Relaxed structures: Nb3Al

In Nb3Al, every Nb atom was replaced by Mn or W. Each began in the structure of Nb3Al, and the atoms and the lattice relaxed within its symmetry.

Nb3Al (P4/mmm), relaxed in r2SCAN-L (VASP):
{"group": "P4/mmm", "cell": {"a": 3.401, "c": 6.044}, "sites": [["Al", "1b", 0, 0, 0.5], ["Nb", "1a", 0, 0, 0], ["Nb", "2h", 0.5, 0.5, 0.2551]]}

Mn3Al (P4/mmm), relaxed in r2SCAN (VASP):
{"group": "P4/mmm", "cell": {"a": 2.766, "c": 5.818}, "sites": [["Al", "1b", 0, 0, 0.5], ["Mn", "1a", 0, 0, 0], ["Mn", "2h", 0.5, 0.5, 0.2315]]}

Mn3Al (P4/mmm), relaxed in PBEsol (Quantum ESPRESSO):
{"group": "P4/mmm", "cell": {"a": 2.744, "c": 5.863}, "sites": [["Al", "1b", 0, 0, 0.5], ["Mn", "1a", 0, 0, 0], ["Mn", "2h", 0.5, 0.5, 0.2319]]}

Mn3Al (P4/mmm), relaxed in r2SCAN-L (VASP):
{"group": "P4/mmm", "cell": {"a": 2.766, "c": 5.866}, "sites": [["Al", "1b", 0, 0, 0.5], ["Mn", "1a", 0, 0, 0], ["Mn", "2h", 0.5, 0.5, 0.2323]]}

W3Al (P4/mmm), relaxed in r2SCAN (VASP):
{"group": "P4/mmm", "cell": {"a": 3.295, "c": 5.751}, "sites": [["Al", "1b", 0, 0, 0.5], ["W", "1a", 0, 0, 0], ["W", "2h", 0.5, 0.5, 0.2593]]}

W3Al (P4/mmm), relaxed in PBEsol (Quantum ESPRESSO):
{"group": "P4/mmm", "cell": {"a": 3.272, "c": 5.744}, "sites": [["Al", "1b", 0, 0, 0.5], ["W", "1a", 0, 0, 0], ["W", "2h", 0.5, 0.5, 0.2563]]}

W3Al (P4/mmm), relaxed in r2SCAN-L (VASP):
{"group": "P4/mmm", "cell": {"a": 3.302, "c": 5.762}, "sites": [["Al", "1b", 0, 0, 0.5], ["W", "1a", 0, 0, 0], ["W", "2h", 0.5, 0.5, 0.2599]]}

W3Al (P4/mmm), held on the lattice of Nb3Al, relaxed in r2SCAN (VASP):
{"group": "P4/mmm", "cell": {"a": 3.395, "c": 6.05}, "sites": [["Al", "1b", 0, 0, 0.5], ["W", "1a", 0, 0, 0], ["W", "2h", 0.5, 0.5, 0.2486]]}

W3Al (P4/mmm), held on the lattice of Nb3Al, relaxed in PBEsol (Quantum ESPRESSO):
{"group": "P4/mmm", "cell": {"a": 3.367, "c": 6.008}, "sites": [["Al", "1b", 0, 0, 0.5], ["W", "1a", 0, 0, 0], ["W", "2h", 0.5, 0.5, 0.2465]]}

W3Al (P4/mmm), held on the lattice of Nb3Al, relaxed in r2SCAN-L (VASP):
{"group": "P4/mmm", "cell": {"a": 3.401, "c": 6.044}, "sites": [["Al", "1b", 0, 0, 0.5], ["W", "1a", 0, 0, 0], ["W", "2h", 0.5, 0.5, 0.2533]]}
